Relaxed surfaces of Sc2Mg (Cmcm)

Miller indices refer to the conventional cell with roughly a = 3.3 Å, b = 16.2 Å, c = 5.1 Å. A slab's termination, or an adsorbate's site, needn't be the most stable one. Unless it was free, the lattice is the bulk crystal's, which may come from another functional.

A (131) slab (10 Mg and 20 Sc atoms), relaxed in PBEsol:
30
Lattice="6.0725 0 0 2.7065 9.1829 0 0 0 25.1472" pbc="T T F"
Mg 3.433 4.356 7.49
Sc 2.556 1.309 7.645
Sc 4.334 7.376 7.569
Mg 5.575 1.924 7.781
Sc 6.45 5.026 7.877
Sc 7.325 8.097 7.95
Sc 0.727 0.027 9.912
Mg 1.622 3.095 9.939
Sc 2.535 6.133 9.915
Sc 4.672 3.715 10.225
Mg 3.77 0.676 10.326
Sc 5.575 6.826 10.29
Mg 5.906 1.837 12.396
Sc 6.808 4.872 12.393
Sc 7.733 7.96 12.422
Sc 2.85 2.481 12.725
Sc 3.775 5.569 12.754
Mg 4.677 8.604 12.752
Mg 4.107 0.582 14.821
Sc 5.008 3.615 14.857
Sc 5.911 6.726 14.923
Sc 1.078 1.231 15.235
Sc 1.976 4.308 15.233
Mg 2.889 7.346 15.209
Sc 3.258 2.344 17.198
Sc 4.133 5.415 17.27
Mg 5.009 8.517 17.367
Sc 8.027 9.132 17.503
Sc 6.249 3.065 17.578
Mg 7.15 6.085 17.658

A (010) slab (4 Mg and 8 Sc atoms), relaxed in PBEsol:
12
Lattice="3.3101 0 0 0 5.091 0 0 0 29.2641" pbc="T T F"
Mg 0 1.273 7.398
Sc 1.655 3.818 8.281
Sc 1.655 1.273 10.072
Sc 0 3.818 10.94
Sc 0 1.273 12.895
Mg 1.655 3.818 13.656
Mg 1.655 1.273 15.608
Sc 0 3.818 16.369
Sc 0 1.273 18.325
Sc 1.655 3.818 19.192
Sc 1.655 1.273 20.983
Mg 0 3.818 21.866

A (041) slab (10 Mg and 20 Sc atoms), relaxed in PBEsol:
30
Lattice="3.3101 0 0 -1.655 13.064 0 0 0 29.8604" pbc="T T F"
Sc 0 9.835 7.581
Sc 0 6.559 7.73
Mg 0 2.955 8.368
Mg 1.655 12.608 8.402
Sc 1.655 8.303 9.684
Sc 1.655 5.1 9.867
Sc 0 10.888 10.51
Sc 1.655 1.131 10.563
Mg 0 3.438 11.84
Mg 0 6.748 11.854
Sc 1.655 12.414 12.743
Sc 1.655 9.201 12.786
Sc 1.655 1.797 13.831
Sc 1.655 5.045 13.904
Mg 0 7.471 14.939
Mg 0 10.721 14.921
Sc 0 0.083 15.956
Sc 0 3.332 16.029
Sc 1.655 5.779 17.117
Sc 1.655 8.992 17.074
Mg 1.655 1.69 18.02
Mg 0 11.444 18.006
Sc 0 3.997 19.297
Sc 0 7.304 19.35
Sc 0 0.028 19.993
Sc 1.655 9.889 20.177
Mg 1.655 2.173 21.492
Mg 1.655 5.585 21.458
Sc 0 11.634 22.13
Sc 0 8.357 22.28

A (130) slab (10 Mg and 20 Sc atoms), relaxed in PBEsol:
30
Lattice="5.091 0 0 0 9.5734 0 0 0 27.2858" pbc="T T F"
Sc 1.273 0.234 7.608
Mg 1.273 3.417 7.573
Sc 1.273 6.627 7.558
Mg 3.818 5.072 8.445
Sc 3.818 1.883 8.607
Sc 3.818 8.242 8.629
Sc 1.273 4.958 10.235
Mg 1.273 1.716 10.314
Sc 1.273 8.145 10.317
Mg 3.818 3.43 11.302
Sc 3.818 6.593 11.335
Sc 3.818 0.242 11.351
Mg 1.273 0.001 13.142
Sc 1.273 3.19 13.084
Sc 1.273 6.417 13.139
Mg 3.818 1.715 14.143
Sc 3.818 4.873 14.147
Sc 3.818 8.1 14.202
Sc 1.273 1.475 15.935
Sc 1.273 4.697 15.951
Mg 1.273 7.86 15.984
Mg 3.818 0.001 16.972
Sc 3.818 3.145 16.969
Sc 3.818 6.332 17.05
Sc 1.273 3.049 18.657
Sc 1.273 9.408 18.679
Mg 1.273 6.218 18.841
Sc 3.818 1.483 19.678
Sc 3.818 4.663 19.728
Mg 3.818 7.873 19.713

A (132) slab (12 Mg and 24 Sc atoms), relaxed in PBEsol:
36
Lattice="8.3513 0 0 3.9359 8.7269 0 0 0 25.0754" pbc="T T F"
Mg 4.14 1.874 7.587
Sc 5.168 4.922 7.58
Sc 6.675 7.699 7.659
Mg 8.285 3.803 8.113
Sc 7.112 0.813 8.236
Sc 9.775 6.579 8.182
Mg 1.583 1.212 9.369
Sc 2.855 4.076 9.471
Sc 4.198 7.01 9.526
Sc 4.488 0.073 10.006
Mg 5.742 3.027 10.023
Sc 7.064 5.905 9.986
Sc 8.613 3.35 11.228
Mg 7.316 0.485 11.269
Sc 9.935 6.321 11.266
Sc 5.797 8.171 11.939
Mg 3.166 2.31 11.95
Sc 4.476 5.2 11.982
Sc 6.011 2.656 13.136
Sc 7.332 5.626 13.093
Mg 8.642 8.517 13.125
Mg 8.907 1.615 13.806
Sc 10.224 4.505 13.809
Sc 11.546 7.477 13.847
Sc 3.384 2.026 15.07
Sc 4.744 4.921 15.089
Mg 6.066 7.799 15.052
Sc 7.61 3.816 15.55
Sc 8.953 6.75 15.605
Mg 6.288 0.888 15.706
Sc 0.759 1.286 16.84
Sc 2.033 4.248 16.893
Mg 3.523 7.024 16.962
Sc 5.133 3.127 17.416
Mg 3.732 0.225 17.488
Sc 6.64 5.904 17.496

A (001) slab (6 Mg and 12 Sc atoms), relaxed in PBEsol:
18
Lattice="3.3101 0 0 -1.655 8.1852 0 0 0 27.6274" pbc="T T F"
Mg 0 7.195 7.386
Sc 0 1.722 7.494
Sc 1.655 4.423 7.56
Sc 1.655 6.492 9.934
Mg 1.655 1.017 9.997
Sc 0 3.717 10.009
Sc 0 1.705 12.544
Sc 1.655 4.494 12.538
Mg 0 7.188 12.52
Mg 1.655 0.997 15.107
Sc 0 3.691 15.089
Sc 1.655 6.48 15.083
Sc 1.655 4.468 17.619
Mg 0 7.169 17.631
Sc 0 1.693 17.694
Sc 0 3.762 20.068
Sc 1.655 6.463 20.133
Mg 1.655 0.99 20.242

A (021) slab (8 Mg and 16 Sc atoms), relaxed in PBEsol:
24
Lattice="3.3101 0 0 -1.655 9.6393 0 0 0 31.0901" pbc="T T F"
Mg 0 6.064 7.44
Sc 1.655 0.108 7.922
Sc 1.655 3.371 8.8
Sc 1.655 7.642 9.458
Sc 0 1.074 10.324
Mg 0 5.277 10.644
Mg 0 8.502 11.856
Sc 1.655 3.08 12.083
Sc 1.655 6.14 13.146
Sc 0 0.775 13.612
Sc 0 3.816 14.666
Mg 0 8.082 14.974
Mg 1.655 1.557 16.116
Sc 1.655 5.824 16.424
Sc 1.655 8.865 17.478
Sc 0 3.499 17.944
Sc 0 6.56 19.007
Mg 1.655 1.137 19.235
Mg 1.655 4.362 20.446
Sc 1.655 8.565 20.766
Sc 0 1.997 21.632
Sc 0 6.268 22.29
Sc 0 9.532 23.168
Mg 1.655 3.576 23.65

A (023) slab (14 Mg and 28 Sc atoms), relaxed in PBEsol:
42
Lattice="3.3101 0 0 -1.655 25.0778 0 0 0 26.108" pbc="T T F"
Mg 0 8.878 7.523
Sc 1.655 20.278 7.66
Sc 0 17.587 7.943
Sc 1.655 6.053 8.274
Mg 1.655 14.728 8.441
Sc 0 3.268 8.692
Mg 1.655 0.343 8.94
Sc 0 11.875 9.236
Sc 1.655 22.702 9.672
Sc 1.655 9.281 10.009
Sc 0 19.952 10.124
Mg 1.655 17.219 10.527
Mg 0 6.796 10.679
Sc 1.655 4.236 11.011
Sc 0 14.526 11.072
Sc 0 1.477 11.322
Sc 1.655 11.877 11.893
Mg 0 23.882 12.047
Sc 1.655 21.214 12.488
Mg 0 9.301 12.692
Sc 0 18.442 12.871
Sc 1.655 6.636 13.237
Mg 1.655 15.777 13.416
Sc 0 3.863 13.62
Mg 1.655 1.195 14.061
Sc 0 13.2 14.215
Sc 1.655 23.601 14.786
Sc 1.655 10.552 15.036
Sc 0 20.841 15.097
Mg 1.655 18.282 15.429
Mg 0 7.859 15.581
Sc 1.655 5.125 15.984
Sc 0 15.797 16.099
Sc 0 2.376 16.436
Sc 1.655 13.203 16.872
Mg 0 24.735 17.168
Sc 1.655 21.81 17.416
Mg 0 10.349 17.667
Sc 0 19.025 17.834
Sc 1.655 7.491 18.165
Sc 0 4.8 18.448
Mg 1.655 16.199 18.585

A (100) slab (14 Mg and 28 Sc atoms), relaxed in PBEsol:
42
Lattice="5.091 0 0 0 16.3704 0 0 0 24.8303" pbc="T T F"
Mg 3.818 7.011 7.293
Mg 1.273 9.359 7.293
Sc 3.818 1.572 7.502
Sc 1.273 3.813 7.536
Sc 3.818 12.558 7.536
Sc 1.273 14.799 7.502
Mg 1.273 1.072 9.092
Sc 3.818 4.454 9.144
Sc 1.273 6.567 9.117
Sc 3.818 9.803 9.117
Sc 1.273 11.917 9.144
Mg 3.818 15.298 9.092
Sc 3.818 1.691 10.726
Sc 1.273 3.769 10.733
Sc 3.818 12.601 10.733
Sc 1.273 14.68 10.726
Mg 3.818 7.15 10.776
Mg 1.273 9.22 10.776
Mg 1.273 1.039 12.415
Sc 3.818 4.468 12.415
Sc 1.273 6.513 12.415
Sc 3.818 9.858 12.415
Sc 1.273 11.903 12.415
Mg 3.818 15.331 12.415
Sc 3.818 1.691 14.104
Sc 1.273 3.769 14.097
Mg 3.818 7.15 14.054
Mg 1.273 9.22 14.054
Sc 3.818 12.601 14.097
Sc 1.273 14.68 14.104
Mg 1.273 1.072 15.738
Sc 3.818 4.454 15.687
Sc 1.273 6.567 15.714
Sc 3.818 9.803 15.714
Sc 1.273 11.917 15.687
Mg 3.818 15.298 15.738
Sc 3.818 1.572 17.328
Sc 1.273 3.813 17.294
Sc 3.818 12.558 17.294
Sc 1.273 14.799 17.328
Mg 3.818 7.011 17.537
Mg 1.273 9.359 17.537

A (151) slab (10 Mg and 20 Sc atoms), relaxed in PBEsol:
30
Lattice="6.0725 0 0 -1.5616 10.7298 0 0 0 25.246" pbc="T T F"
Mg 3.419 5.561 7.547
Sc 0.332 6.256 8.091
Sc 4.294 8.509 8.241
Sc 1.213 9.188 8.784
Sc 0.692 0.838 8.973
Mg 3.739 1.465 9.297
Mg 1.643 3.825 9.519
Sc 4.687 4.454 10.09
Sc 2.497 6.807 10.251
Sc -0.526 7.465 10.806
Sc 3.401 9.827 10.935
Mg 0.379 10.409 11.493
Mg -0.161 2.065 11.641
Sc 2.873 2.663 12.11
Sc 0.741 5.046 12.34
Sc 3.769 5.684 12.906
Sc 1.638 8.067 13.136
Mg 4.672 8.665 13.605
Mg 4.132 0.321 13.753
Sc 1.11 0.902 14.311
Sc 5.037 3.265 14.44
Sc 2.014 3.923 14.995
Sc -0.176 6.276 15.156
Mg 2.868 6.905 15.727
Mg 0.772 9.265 15.949
Sc 3.818 9.892 16.273
Sc 3.298 1.542 16.462
Sc 0.217 2.221 17.005
Sc 4.179 4.474 17.155
Mg 1.092 5.169 17.699

A (241) slab (28 Mg and 56 Sc atoms), relaxed in PBEsol:
84
Lattice="10.7065 0 0 2.0467 17.5393 0 0 0 25.1978" pbc="T T F"
Mg 9.33 8.492 7.406
Mg 0.884 5.828 7.527
Sc 5.78 0.642 8.169
Sc 3.522 3.024 8.176
Sc 1.499 9.285 8.18
Sc 9.945 11.633 8.16
Sc 6.457 3.871 8.457
Sc 4.051 6.078 8.53
Sc 2.118 12.621 8.487
Sc 10.422 14.84 8.525
Mg 2.699 15.761 8.845
Mg 8.918 0.536 8.861
Mg 7.04 7.02 8.868
Mg 4.62 9.264 8.895
Sc 9.565 3.658 9.428
Sc 1.214 1.338 9.521
Sc 5.204 12.34 9.478
Sc 7.61 10.084 9.583
Sc 5.71 15.615 9.841
Sc 10.021 6.848 9.896
Sc 1.742 4.587 10.046
Sc 8.13 13.338 10.042
Mg 8.63 16.405 10.438
Mg 4.086 1.094 10.497
Mg 2.275 7.621 10.501
Mg 10.506 9.856 10.543
Sc 7.071 1.987 10.804
Sc 2.748 10.742 10.85
Sc 4.66 4.171 10.882
Sc 11.029 12.916 10.897
Sc 7.559 5.118 11.317
Sc 5.184 7.323 11.339
Sc 3.248 13.895 11.282
Sc 11.561 16.083 11.296
Mg 9.974 1.675 11.836
Mg 8.091 8.199 11.911
Mg 5.651 10.428 11.889
Mg 3.763 16.969 11.85
Sc 2.185 2.575 12.349
Sc 10.464 4.777 12.322
Sc 6.145 13.55 12.32
Sc 8.586 11.362 12.391
Sc 11.08 7.889 12.849
Sc 6.726 16.642 12.807
Sc 2.801 5.688 12.876
Sc 9.166 14.454 12.878
Mg 7.614 0.037 13.309
Mg 5.174 2.265 13.287
Mg 11.548 11.035 13.348
Mg 3.291 8.79 13.361
Sc 8.081 3.141 13.859
Sc 5.705 5.346 13.881
Sc 3.751 11.921 13.902
Sc 12.064 14.109 13.916
Sc 8.604 6.294 14.316
Sc 4.282 15.088 14.301
Sc 12.563 17.262 14.348
Sc 6.194 8.478 14.394
Mg 2.759 0.608 14.655
Mg 10.99 2.844 14.697
Mg 9.179 9.37 14.701
Mg 6.682 11.599 14.76
Sc 0.817 5.877 15.152
Sc 7.182 14.666 15.156
Sc 3.244 3.617 15.302
Sc 9.602 12.389 15.357
Sc 5.655 0.381 15.614
Sc 1.345 9.127 15.676
Sc 10.107 15.664 15.72
Sc 3.7 6.807 15.77
Mg 8.645 1.2 16.303
Mg 6.225 3.445 16.33
Mg 4.347 9.929 16.337
Mg 1.906 12.243 16.353
Sc 9.214 4.387 16.668
Sc 6.808 6.594 16.74
Sc 4.89 13.164 16.673
Sc 2.487 15.383 16.711
Sc 1.059 1.179 17.018
Sc 9.743 7.44 17.021
Sc 7.485 9.823 17.028
Sc 5.366 16.371 17.038
Mg 1.674 4.636 17.671
Mg 3.935 1.973 17.792

A (120) slab (14 Mg and 28 Sc atoms), relaxed in PBEsol:
42
Lattice="5.091 0 0 0 17.6584 0 0 0 25.899" pbc="T T F"
Sc 1.273 4.321 7.703
Mg 1.273 1.143 8.148
Sc 3.818 6.117 8.543
Sc 1.273 15.585 8.58
Mg 3.818 2.955 8.761
Sc 1.273 12.355 8.933
Mg 1.273 8.907 9.254
Sc 3.818 17.379 9.348
Sc 3.818 14.133 9.747
Mg 3.818 10.879 9.939
Sc 1.273 6.053 10.266
Sc 1.273 2.985 10.596
Sc 3.818 7.918 10.988
Mg 1.273 17.41 11.079
Sc 1.273 14.234 11.441
Sc 3.818 4.785 11.456
Mg 3.818 1.59 11.815
Sc 1.273 10.91 11.753
Sc 3.818 16.038 12.259
Sc 3.818 12.799 12.601
Mg 1.273 7.855 12.671
Mg 3.818 9.803 13.228
Sc 1.273 4.859 13.298
Sc 1.273 1.621 13.64
Sc 3.818 6.748 14.146
Mg 1.273 16.068 14.085
Sc 1.273 12.873 14.443
Sc 3.818 3.424 14.458
Mg 3.818 0.248 14.82
Sc 1.273 9.74 14.911
Sc 3.818 14.673 15.303
Sc 3.818 11.605 15.633
Mg 1.273 6.779 15.96
Sc 1.273 3.525 16.152
Sc 1.273 0.28 16.551
Mg 3.818 8.752 16.645
Sc 3.818 5.303 16.966
Mg 1.273 14.704 17.138
Sc 3.818 2.073 17.319
Sc 1.273 11.541 17.356
Mg 3.818 16.515 17.751
Sc 3.818 13.337 18.196
